Relaxed structures from a DFT study of a free-standing (001) film of 2 cation layers cut from monoclinic (P21/c) Hf0.5Zr0.5O2; Hf and Zr in alternate planes, with 2 H2O taken up on each face per 27 Å² cell

They can include metastable forms, forms that only their symmetry keeps from distorting, and reference structures, such as a clean host or a free molecule. Many lattices were held, and may come from another functional. Learned potentials proposed many of the starting structures, and made any amorphous part.

A film (8 H, 2 Hf, 12 O and 2 Zr atoms), relaxed in r2SCAN+rVV10:
24
Lattice="5.1087 0 0 0 5.2076 0 0 0 21" pbc="T T F"
O 2.367 1.251 7.001
H 1.405 1.389 6.976
H 4.291 4.02 7.015
H 2.779 2.136 7.115
O 3.812 3.73 7.798
O 4.728 1.155 8.099
H 0.27 0.415 8.309
O 1.225 4.389 8.691
Hf 2.961 0.171 8.991
Zr 0.105 2.859 9.37
O 1.828 1.745 9.662
O 3.614 3.947 10.349
O 4.079 1.238 10.629
O 0.791 3.443 11.326
Hf 2.523 2.349 11.598
Zr 4.781 5.031 12.003
O 1.387 0.833 12.296
H 2.341 4.767 12.682
O 2.974 4.017 12.887
O 3.874 1.505 13.171
H 4.932 3.036 13.874
H 3.378 1.237 13.951
H 1.211 3.755 14.024
O 0.252 3.91 14.011

A film (8 H, 2 Hf, 12 O and 2 Zr atoms), relaxed in r2SCAN+rVV10:
24
Lattice="5.1087 0 0 0 5.2076 0 0 0 21" pbc="T T F"
O 2.395 1.267 7.013
H 1.433 1.401 6.983
H 4.316 4.018 7.02
H 2.806 2.153 7.13
O 3.837 3.73 7.804
O 4.755 1.152 8.107
H 0.294 0.408 8.319
O 1.249 4.39 8.704
Hf 2.983 0.186 8.994
Zr 0.143 2.85 9.378
O 1.849 1.748 9.673
O 3.621 3.921 10.336
O 4.082 1.213 10.643
O 0.786 3.414 11.352
Hf 2.582 2.432 11.612
Zr 4.652 4.948 12.035
O 1.413 0.827 12.354
H 2.038 0.094 12.614
O 3.053 4.004 12.847
O 3.89 1.475 13.159
H 5.106 3.091 13.93
H 1.365 3.864 13.906
H 3.45 1.272 13.991
O 0.4 3.977 14.017

A film (8 H, 2 Hf, 12 O and 2 Zr atoms), relaxed in r2SCAN+rVV10:
24
Lattice="5.1087 0 0 0 5.2076 0 0 0 21.8" pbc="T T F"
H 2.235 0.562 7.004
O 2.081 1.13 7.766
H 1.101 1.168 7.911
H 3.295 3.154 8.26
O 3.89 3.838 8.589
O 4.662 1.222 8.897
H 0.593 5.095 9.167
O 1.235 4.418 9.498
Hf 3.089 0.265 9.752
Zr 0.067 2.759 10.145
O 1.876 1.819 10.381
O 3.621 3.974 11.137
O 4.091 1.257 11.423
O 0.762 3.401 12.14
Hf 2.558 2.47 12.379
Zr 4.645 4.948 12.817
O 1.412 0.828 13.077
H 2.037 0.102 13.355
O 3.037 4.013 13.641
O 3.874 1.483 13.925
H 5.108 3.121 14.719
H 1.367 3.896 14.674
H 3.436 1.283 14.758
O 0.401 4.008 14.796
